Relaxed structures from a DFT study of the gas-phase reaction C6H5NH2 + Si(OCH3)(OSiH3)3 → CH3OH + Si(OSiH3)3(NHC6H5); second reactant: a molecular model of a methoxy group, surface modeled: silica

They can include metastable forms and fragments. Learned potentials proposed many of the starting structures.

A free molecule (6 C, 15 H, 1 N, 3 O and 4 Si atoms, singlet), relaxed in ωB97X-D3(BJ):
29
pbc="F F F"
Si -0.758 0.053 3.085
H -1.72 0.442 4.145
H -0.123 -1.239 3.445
H 0.282 1.102 2.945
O -1.585 -0.127 1.676
Si -1.477 0.356 0.135
N 0.057 1.037 -0.203
H 0.094 1.992 -0.522
C 1.301 0.418 -0.044
C 2.487 1.125 -0.303
H 2.428 2.168 -0.629
C 3.726 0.511 -0.145
H 4.636 1.082 -0.352
C 3.816 -0.819 0.275
H 4.79 -1.298 0.398
C 2.641 -1.525 0.533
H 2.688 -2.567 0.862
C 1.393 -0.92 0.375
H 0.49 -1.5 0.583
O -2.563 1.52 -0.185
Si -3.882 1.59 -1.167
H -4.952 0.693 -0.665
H -4.362 2.992 -1.174
H -3.508 1.184 -2.547
O -1.785 -0.94 -0.795
Si -1.161 -1.666 -2.131
H -0.173 -0.775 -2.789
H -2.277 -1.953 -3.067
H -0.506 -2.938 -1.738

The reactants' complex (7 C, 19 H, 1 N, 4 O and 4 Si atoms, singlet), relaxed in ωB97X-D3(BJ):
35
pbc="F F F"
N -0.544 -0.805 1.912
H -0.823 0.151 2.086
H -0.325 -1.311 2.755
C -1.318 -1.504 0.978
C -1.159 -2.89 0.826
H -0.464 -3.426 1.479
C -1.867 -3.576 -0.16
H -1.727 -4.656 -0.266
C -2.739 -2.898 -1.014
H -3.288 -3.438 -1.79
C -2.904 -1.519 -0.859
H -3.587 -0.972 -1.515
C -2.208 -0.826 0.13
H -2.341 0.252 0.247
C -1.162 3.096 0.774
H -1.832 3.299 1.622
H -0.668 4.035 0.477
H -1.764 2.73 -0.076
O -0.207 2.125 1.182
Si 0.941 1.597 0.147
O 1.66 2.888 -0.534
Si 3.22 3.23 -0.922
H 3.214 4.38 -1.858
H 3.854 2.057 -1.579
H 3.992 3.585 0.295
O 0.242 0.71 -1.003
Si 0.288 -0.413 -2.195
H 0.171 -1.783 -1.652
H 1.581 -0.285 -2.922
H -0.825 -0.135 -3.135
O 2.058 0.769 0.966
Si 2.498 -0.774 1.322
H 1.83 -1.755 0.435
H 2.236 -1.084 2.748
H 3.966 -0.854 1.099
